Relaxed surfaces of SiPt7Mn8 (I4/mmm)

Miller indices refer to the conventional cell with roughly a = 8.0 Å, c = 7.3 Å. A slab's termination, or an adsorbate's site, needn't be the most stable one. Unless it was free, the lattice is the bulk crystal's, which may come from another functional.

A (101) slab (32 Mn, 28 Pt and 4 Si atoms), relaxed in r2SCAN with the first 32 atoms held:
64
Lattice="7.771 0 0 0 10.9315 0 0 0 23.9492" pbc="T T F"
Pt 0 2.704 9.912
Pt 3.886 2.704 9.912
Mn 0 5.397 9.864
Pt 0 8.169 9.912
Pt 3.886 8.169 9.912
Mn 3.886 10.863 9.864
Mn 0 0.01 9.961
Mn 3.886 5.476 9.961
Mn 1.949 4.012 11.235
Mn 5.822 4.012 11.235
Mn 1.936 9.478 11.235
Mn 5.835 9.478 11.235
Pt 2.035 1.257 11.344
Pt 5.736 1.257 11.344
Pt 1.85 6.723 11.344
Pt 5.921 6.723 11.344
Mn 0 2.626 12.605
Si 0 5.407 12.645
Pt 3.886 5.407 12.645
Mn 3.886 8.092 12.605
Pt 0 10.873 12.645
Si 3.886 10.873 12.645
Mn 3.886 2.722 12.685
Mn 0 8.188 12.685
Pt 1.85 4.092 13.946
Pt 5.921 4.092 13.946
Pt 2.035 9.558 13.946
Pt 5.736 9.558 13.946
Mn 1.936 1.337 14.055
Mn 5.835 1.337 14.055
Mn 1.949 6.803 14.055
Mn 5.822 6.803 14.055
Mn 3.886 2.774 7.095
Mn 0 8.239 7.095
Mn 0 2.924 7.245
Mn 3.886 8.389 7.245
Pt 3.886 0.221 7.326
Pt 0 5.687 7.326
Si 3.886 5.393 7.386
Si 0 10.858 7.386
Pt 2.031 4.151 8.441
Pt 5.74 4.151 8.441
Pt 1.854 9.617 8.441
Pt 5.917 9.617 8.441
Mn 1.919 1.411 8.523
Mn 5.852 1.411 8.523
Mn 1.966 6.877 8.523
Mn 5.805 6.877 8.523
Pt 0 2.622 15.399
Pt 3.886 2.64 15.421
Mn 3.886 5.316 15.402
Pt 0 8.106 15.421
Pt 3.886 8.088 15.399
Mn 0 10.781 15.402
Mn 0 5.364 15.468
Mn 3.886 10.83 15.468
Pt 1.92 1.048 16.616
Pt 5.851 1.048 16.616
Pt 1.965 6.514 16.616
Pt 5.806 6.514 16.616
Mn 1.944 3.816 16.725
Mn 5.827 3.816 16.725
Mn 1.942 9.282 16.725
Mn 5.829 9.282 16.725
